Crystal record: FrKF2 (R-3m)

FrKF2 was derived from FrKCl2 (R-3m; itself a constructed crystal) by replacing Cl by F.

The geometry is from r2SCAN (our DFT code, 500 eV cutoff) under symmetry constraints. Single-point runs followed with the hybrid HSE06 (VASP) and the hybrid revPBE0+SOC (our DFT code). Values from PBEsol (our DFT code) follow a separate relaxation.

Computing times, on virtual CPUs of a shared AMD EPYC server
Method | k-points | One run
r2SCAN (our DFT code) | 9×9×9 | 38 s on 1 CPU
PBEsol (our DFT code) | 9×9×9 | 26 s on 1 CPU
r2SCAN+D3(BJ) (our DFT code) | 9×9×9 | 23 s on 1 CPU
TASK (VASP) | 9×9×9 | not given
HSE06 (VASP) | 5×5×5 | not given
revPBE0+SOC (our DFT code) | 5×5×5 | 4.4 min on 4 CPUs
HSE06+BSE (VASP) | 7×7×7 | not given
One run is the wall time to compute the 4-atom cell from scratch, at fixed geometry with those k-points, plus any analysis of its bands, orbitals and charges, which differs between methods. The time of a method with +BSE in its name includes its semilocal bands and screening, but not the run whose gap it borrows.

revPBE0 is a global hybrid on revPBE. revPBE0 typically makes a semiconductor's gap 0.6 eV too wide.

The crystal is trigonal (R-3m). Its primitive cell in POSCAR format:
FrKF2
1.0
-4.0574 0 0
2.0287 -3.5138 0
2.0287 1.1713 6.6612
F K Fr
2 1 1
Direct
0.4752 0.2376 0.7127
0.5248 0.7624 0.2873
0 0.5 0.5
0 0 0

Fr has 6 F at 3.02 Å; K has 6 F at 2.74 Å.

Property | Method and value
Band gap (eV) | r2SCAN gives 5.80, HSE06 gives 6.91, PBEsol gives 5.03, revPBE0+SOC gives 7.65
Formation energy (eV/atom) | r2SCAN gives −2.814, PBEsol gives −2.604
Volume per atom (Å³) | r2SCAN gives 23.74, PBEsol gives 23.27
Mean static permittivity | r2SCAN gives 7.9, PBEsol gives 9.1
Bulk modulus (GPa) | PBEsol gives 27
Harmonic-mean electron mass (m_e) | r2SCAN gives 0.389, PBEsol gives 0.375
Long-wavelength refractive index | r2SCAN gives 1.51, PBEsol gives 1.55
Shear modulus (GPa) | PBEsol gives 13
Debye temperature from elasticity (K) | PBEsol gives 184
Highest TO phonon at Γ (cm⁻¹) | r2SCAN gives 240, PBEsol gives 238

In r2SCAN the gap is indirect; the valence edge is mainly F p; the conduction edge is mainly Fr s. Excitons were added by the Bethe-Salpeter equation (HSE06+BSE, in VASP), on PBEsol bands moved rigidly to the gap of HSE06. In tests, such excitons' binding energies lay up to 35% above those of published calculations. The ions are held still. In a polar crystal their screening weakens the real binding, at times severalfold if it is well under 1 eV. The equation's k-mesh and limited bands can put its refractive index 5% off, or 10% near the absorption edge. HSE06's gap is often 1 to 3 eV too narrow in a wide-gap crystal, and about 1 eV in a thin film, which puts the excitons too low by as much, and an index up to 15% too high. In HSE06+BSE, the lowest direct exciton's binding energy is 0.96 eV, the lowest bright exciton's energy is 6.07 eV and the mean refractive index at 589 nm is 1.60. The binding energy counts from the smallest direct gap, and that exciton is bright.

At 0 K, r2SCAN finds no imaginary vibration at the zone centre.